Relaxed structures: P63/mmc Os(0001) on Fd-3m MgAl2O4(111)

8 cells of Os(0001) on 2 of MgAl2O4(111), with [11-20] along [1-10]; the film is strained by +4.5% and +4.5% in the plane and −1.9% along its normal. The learned potential PET-MAD placed the film on the substrate, for up to three pairs of terminations. DFT then relaxed up to 6 Å on each side of the interface, with the rest of the substrate held and the rest of the film rigid, and the same atoms of each slab alone.

The interface (Al32Mg16O64Os48), relaxed in r2SCAN+rVV10:
160
Lattice="-2.8502 4.9368 0 -8.5507 -4.9368 0 0 0 43.2" pbc="T T F"
Al -5.713 3.282 6.561
Mg -5.799 -3.348 6.94
Mg -2.748 1.707 7.015
O -2.879 -0.136 7.344
O -4.407 2.514 7.35
O -4.177 -2.411 7.362
O -7.181 -2.414 7.642
O -8.531 -0.075 7.645
O -9.865 -2.407 7.687
O -5.688 0.008 7.678
O -2.866 4.926 7.67
Al -8.509 -3.26 8.542
Al -9.927 -0.804 8.541
Al -7.168 -0.848 8.511
Al -4.369 -0.79 8.648
Al -5.72 1.55 8.65
Al -1.313 -0.759 8.675
O -2.849 -1.643 9.437
O -8.523 -1.63 9.62
O -4.382 0.762 9.72
O -7.317 -4.224 9.769
O -5.647 -1.461 9.781
O -1.308 0.702 9.776
O -6.938 0.78 9.783
O -2.896 3.453 9.776
Mg -5.743 -3.316 10.35
Mg -2.808 1.669 10.399
Al -8.542 -4.932 10.952
Al -5.72 -0.011 10.972
Mg -8.552 -1.647 11.513
Mg -2.849 -1.645 11.464
O -8.551 -3.468 12.194
O -10.129 -0.734 12.194
O -6.972 -0.734 12.194
O -4.429 -0.734 12.194
O -1.272 -0.734 12.194
O -5.7 1.469 12.194
O -5.7 -3.291 12.319
O -2.85 1.646 12.319
Al -7.126 -4.114 13.295
Al -5.7 -1.646 13.295
Al -7.126 0.823 13.295
Al -4.275 0.823 13.295
Al -1.425 0.823 13.295
Al -2.85 3.291 13.295
O -5.7 0 14.271
O 0 0 14.271
O -6.972 -2.557 14.396
O -4.429 -2.557 14.396
O -8.551 0.177 14.396
O -2.85 0.177 14.396
O -4.122 2.38 14.396
O -1.578 2.38 14.396
Mg -8.551 -1.646 15.04
Mg -2.85 -1.646 15.04
Al -5.7 -3.291 15.622
Al -2.85 1.646 15.622
Mg -5.7 0 16.204
Mg 0 0 16.204
O -6.972 -4.026 16.848
O -5.701 -1.823 16.848
O -7.279 0.911 16.848
O -4.122 0.911 16.848
O -1.578 0.911 16.848
O -2.85 3.114 16.848
O -8.551 -1.646 16.973
O -2.85 -1.646 16.973
Al -7.126 -2.468 17.949
Al -4.275 -2.468 17.949
Al -8.551 0 17.949
Al -2.85 0 17.949
Al -4.275 2.468 17.949
Al -1.425 2.468 17.949
O -5.7 -3.291 18.925
O -2.85 1.646 18.925
O -8.551 -3.114 19.05
O -9.823 -0.911 19.05
O -7.279 -0.911 19.05
O -4.122 -0.911 19.05
O -1.578 -0.911 19.05
O -5.7 1.822 19.05
Mg -5.698 0.002 19.579
Mg -8.54 -4.931 19.796
Al -2.814 -1.625 20.248
Al -8.618 -1.685 20.275
Mg -5.711 -3.297 20.836
Mg -2.825 1.66 20.836
O -4.081 -2.356 21.416
O -7.34 -2.427 21.466
O -8.622 -0.206 21.466
O -5.617 0.049 21.483
O -2.797 -0.141 21.579
O -4.371 2.585 21.579
O -9.854 -2.398 21.658
O -8.55 -4.936 21.8
Al -7.154 -0.839 22.34
Al -4.248 -0.838 22.494
Al -5.7 1.677 22.494
Al -8.54 -3.299 22.817
Al -9.977 -0.81 22.816
Al -1.401 -0.809 22.808
O -5.752 -1.509 23.338
O -7.033 0.711 23.337
O -2.896 -1.672 23.647
O -8.51 -1.622 23.721
O -4.539 0.671 23.702
O -7.193 -4.153 23.825
O -1.287 0.747 23.871
Mg -2.929 1.601 23.915
O -2.847 3.449 23.871
Mg -5.575 -3.219 24.098
Al -5.986 -0.165 24.501
Os -7.149 -4.127 26.113
Os -8.514 -1.624 26.058
Os -2.858 -1.649 26.11
Os -1.349 0.811 26.083
Os -2.823 3.363 26.083
Os -4.312 0.802 26.184
Os -5.586 -1.726 26.357
Os -7.138 0.962 26.357
Os -9.945 -2.45 28.103
Os -2.79 0.01 28.139
Os -4.237 2.516 28.139
Os -8.535 -4.928 28.158
Os -7.18 -2.477 28.173
Os -8.586 -0.043 28.173
Os -4.146 -2.393 28.328
Os -5.653 0.027 28.291
Os -7.102 -4.1 30.284
Os -5.71 -1.657 30.307
Os -8.531 -1.634 30.293
Os -2.744 -1.584 30.315
Os -7.14 0.821 30.307
Os -4.187 0.874 30.287
Os -1.406 0.856 30.265
Os -2.812 3.292 30.265
Os -8.52 -4.919 32.418
Os -9.945 -2.45 32.418
Os -7.095 -2.45 32.418
Os -4.245 -2.45 32.418
Os -8.52 0.018 32.418
Os -5.67 0.018 32.418
Os -2.819 0.018 32.418
Os -4.245 2.487 32.418
Os -7.096 -4.095 34.547
Os -8.521 -1.627 34.547
Os -5.671 -1.627 34.547
Os -2.821 -1.627 34.547
Os -7.096 0.842 34.547
Os -4.246 0.841 34.547
Os -1.396 0.842 34.547
Os -2.821 3.31 34.547
Os -8.519 -4.918 36.572
Os -9.944 -2.449 36.572
Os -7.094 -2.449 36.572
Os -4.244 -2.449 36.572
Os -8.519 0.019 36.572
Os -5.669 0.019 36.572
Os -2.819 0.019 36.572
Os -4.244 2.488 36.572

The strained slab of P63/mmc Os(0001) alone (Os48), relaxed in r2SCAN+rVV10:
48
Lattice="-2.8502 4.9368 0 -8.5507 -4.9368 0 0 0 24" pbc="T T F"
Os -7.1 -4.097 6.825
Os -8.525 -1.629 6.825
Os -5.675 -1.629 6.825
Os -2.824 -1.629 6.825
Os -7.1 0.84 6.825
Os -4.249 0.84 6.825
Os -1.399 0.84 6.825
Os -2.824 3.308 6.825
Os -8.528 -4.922 8.83
Os -9.954 -2.454 8.83
Os -7.103 -2.454 8.83
Os -4.253 -2.454 8.83
Os -8.528 0.015 8.83
Os -5.678 0.015 8.83
Os -2.828 0.015 8.83
Os -4.253 2.483 8.83
Os -7.107 -4.101 10.935
Os -8.532 -1.633 10.935
Os -5.682 -1.633 10.935
Os -2.831 -1.633 10.935
Os -7.107 0.835 10.935
Os -4.256 0.836 10.935
Os -1.406 0.835 10.935
Os -2.831 3.304 10.935
Os -8.527 -4.921 13.056
Os -9.952 -2.453 13.056
Os -7.102 -2.453 13.056
Os -4.252 -2.453 13.056
Os -8.527 0.015 13.056
Os -5.677 0.015 13.056
Os -2.827 0.015 13.056
Os -4.252 2.484 13.056
Os -7.103 -4.098 15.185
Os -8.529 -1.63 15.185
Os -5.678 -1.63 15.185
Os -2.828 -1.63 15.185
Os -7.103 0.839 15.185
Os -4.253 0.839 15.185
Os -1.403 0.839 15.185
Os -2.828 3.307 15.185
Os -8.527 -4.92 17.211
Os -9.952 -2.452 17.211
Os -7.102 -2.452 17.211
Os -4.251 -2.452 17.211
Os -8.527 0.016 17.211
Os -5.677 0.016 17.211
Os -2.826 0.016 17.211
Os -4.251 2.485 17.211
